Relaxed structures: V7Ge

In V7Ge, one Ge atom in 4 was replaced by Al or In. All runs used one cell of 32 atoms, in which the atoms and the lattice relaxed.

V7Ge (Pm-3), relaxed in r2SCAN+D3(BJ)-ATM:
{"group": "Pm-3", "cell": {"a": 4.722}, "sites": [["Ge", "1b", 0.5, 0.5, 0.5], ["V", "1a", 0, 0, 0], ["V", "6g", 0, 0.244, 0.5]]}

V7Ge (Pm-3), relaxed in HSE12s:
{"group": "Pm-3", "cell": {"a": 4.706}, "sites": [["Ge", "1b", 0.5, 0.5, 0.5], ["V", "1a", 0, 0, 0], ["V", "6g", 0, 0.2439, 0.5]]}

Al substituting for Ge in V7Ge (Pm-3), 1 in 4, relaxed in r2SCAN:
{"group": "Im-3", "cell": {"a": 9.49}, "sites": [["Al", "2a", 0, 0, 0], ["Ge", "6b", 0, 0, 0.5], ["V", "8c", 0.25, 0.25, 0.25], ["V", "24g", 0, 0.2499, 0.372], ["V", "24g", 0, 0.2515, 0.1279]]}

Al substituting for Ge in V7Ge (Pm-3), 1 in 4, relaxed in PBEsol:
{"group": "Im-3", "cell": {"a": 9.424}, "sites": [["Al", "2a", 0, 0, 0], ["Ge", "6b", 0, 0, 0.5], ["V", "8c", 0.25, 0.25, 0.25], ["V", "24g", 0, 0.2499, 0.3719], ["V", "24g", 0, 0.2516, 0.128]]}

Al substituting for Ge in V7Ge (Pm-3), 1 in 4, relaxed in r2SCAN+D3(BJ)-ATM:
{"group": "Im-3", "cell": {"a": 9.454}, "sites": [["Al", "2a", 0, 0, 0], ["Ge", "6b", 0, 0, 0.5], ["V", "8c", 0.25, 0.25, 0.25], ["V", "24g", 0, 0.2499, 0.372], ["V", "24g", 0, 0.2515, 0.1279]]}

Al substituting for Ge in V7Ge (Pm-3), 1 in 4, relaxed in HSE12s:
{"group": "Im-3", "cell": {"a": 9.42}, "sites": [["Al", "2a", 0, 0, 0], ["Ge", "6b", 0, 0, 0.5], ["V", "8c", 0.25, 0.25, 0.25], ["V", "24g", 0, 0.25, 0.3721], ["V", "24g", 0, 0.2516, 0.1281]]}

Al substituting for Ge in V7Ge (Pm-3), 1 in 4, relaxed in HSE06:
{"group": "Im-3", "cell": {"a": 9.442}, "sites": [["Al", "2a", 0, 0, 0], ["Ge", "6b", 0, 0, 0.5], ["V", "8c", 0.25, 0.25, 0.25], ["V", "24g", 0, 0.25, 0.3719], ["V", "24g", 0, 0.2515, 0.1281]]}

In substituting for Ge in V7Ge (Pm-3), 1 in 4, relaxed in r2SCAN:
{"group": "Im-3", "cell": {"a": 9.53}, "sites": [["Ge", "6b", 0, 0, 0.5], ["In", "2a", 0, 0, 0], ["V", "8c", 0.25, 0.25, 0.25], ["V", "24g", 0, 0.2502, 0.3722], ["V", "24g", 0, 0.2567, 0.1296]]}

In substituting for Ge in V7Ge (Pm-3), 1 in 4, relaxed in PBEsol:
{"group": "Im-3", "cell": {"a": 9.462}, "sites": [["Ge", "6b", 0, 0, 0.5], ["In", "2a", 0, 0, 0], ["V", "8c", 0.25, 0.25, 0.25], ["V", "24g", 0, 0.2502, 0.3721], ["V", "24g", 0, 0.2567, 0.1299]]}

In substituting for Ge in V7Ge (Pm-3), 1 in 4, relaxed in r2SCAN+D3(BJ)-ATM:
{"group": "Im-3", "cell": {"a": 9.495}, "sites": [["Ge", "6b", 0, 0, 0.5], ["In", "2a", 0, 0, 0], ["V", "8c", 0.25, 0.25, 0.25], ["V", "24g", 0, 0.2501, 0.3722], ["V", "24g", 0, 0.2567, 0.1296]]}

In substituting for Ge in V7Ge (Pm-3), 1 in 4, relaxed in HSE12s:
{"group": "Im-3", "cell": {"a": 9.46}, "sites": [["Ge", "6b", 0, 0, 0.5], ["In", "2a", 0, 0, 0], ["V", "8c", 0.25, 0.25, 0.25], ["V", "24g", 0, 0.2502, 0.3722], ["V", "24g", 0, 0.2568, 0.1296]]}

In substituting for Ge in V7Ge (Pm-3), 1 in 4, relaxed in HSE06:
{"group": "Im-3", "cell": {"a": 9.481}, "sites": [["Ge", "6b", 0, 0, 0.5], ["In", "2a", 0, 0, 0], ["V", "8c", 0.25, 0.25, 0.25], ["V", "24g", 0, 0.2503, 0.372], ["V", "24g", 0, 0.2567, 0.1295]]}
